Relaxed point defects in HfTi3C4 (R-3m)

Each is one defect in a periodic cell, named by the atoms that it adds and removes. Nearby atoms may have rearranged, and its site needn't be the most stable one. Unless it was free, the lattice is the bulk crystal's, which may come from another functional.

One C vacancy (C35Hf9Ti27), relaxed in r2SCAN:
71
Lattice="-1.5624 -0.902 -10.162 -7.8118 0.902 10.162 10.9365 6.3142 -20.3239" pbc="T T T"
Hf 9.373 5.412 -30.467
Ti 7.729 4.462 -25.342
C 6.263 3.616 -24.176
Ti 9.375 5.413 -22.955
Ti 6.236 5.417 -22.925
C 4.684 4.509 -21.698
C 7.813 4.511 -21.69
Hf 6.252 3.61 -20.314
Hf 4.694 6.312 -20.329
Hf 7.806 6.309 -20.345
C 4.686 2.705 -18.956
C 6.249 5.413 -18.958
C 3.115 5.418 -18.931
C 9.384 5.418 -18.933
Ti 1.561 4.415 -17.772
Ti 3.126 1.805 -17.714
Ti 4.678 4.515 -17.713
Ti 7.821 4.516 -17.711
C 3.121 3.614 -16.479
C 6.25 3.608 -16.475
C 4.681 6.314 -16.477
C 7.818 6.314 -16.481
Ti 1.563 2.717 -15.244
Ti 4.689 2.707 -15.241
Ti 3.207 5.365 -15.183
Ti 6.247 5.41 -15.243
C 0.002 1.805 -14.001
C 3.124 1.804 -14.004
C 1.562 4.524 -14.031
C 4.672 4.517 -14.02
Ti 1.559 0.9 -12.78
Ti -0.003 3.595 -12.763
Ti 3.124 3.597 -12.758
Ti 6.252 3.61 -12.754
Ti 4.697 6.323 -12.751
C -0.005 -0.003 -11.536
C -1.564 2.704 -11.536
C 1.564 2.709 -11.53
C 4.687 2.706 -11.534
C 3.127 5.412 -11.532
Hf 0.002 1.811 -10.167
Hf 3.123 1.803 -10.176
Hf 1.555 4.508 -10.183
Hf 4.692 4.508 -10.175
C -1.562 0.891 -8.769
C 1.548 0.894 -8.785
C 0 3.607 -8.796
C 3.125 3.625 -8.782
Ti -3.208 0.047 -7.61
Ti 0.083 0.048 -7.611
Ti -1.563 2.696 -7.551
Ti 1.563 2.709 -7.55
C -3.122 1.798 -6.318
C -0.003 1.798 -6.315
C 3.124 1.804 -6.319
C 1.566 4.516 -6.319
Ti -4.677 0.897 -5.082
Ti 1.552 0.896 -5.086
Ti -0.003 3.607 -5.081
Ti -1.562 0.997 -5.021
C -3.113 -0.008 -3.869
C -0.013 -0.008 -3.869
C -1.563 2.69 -3.858
C -6.248 0.001 -3.839
Ti -3.135 1.809 -2.596
Ti 0.013 1.808 -2.589
C -4.684 0.902 -1.368
C -1.561 0.904 -1.37
Hf -1.562 2.712 -0.013
C -3.11 1.796 1.38
Ti -4.684 0.901 2.612
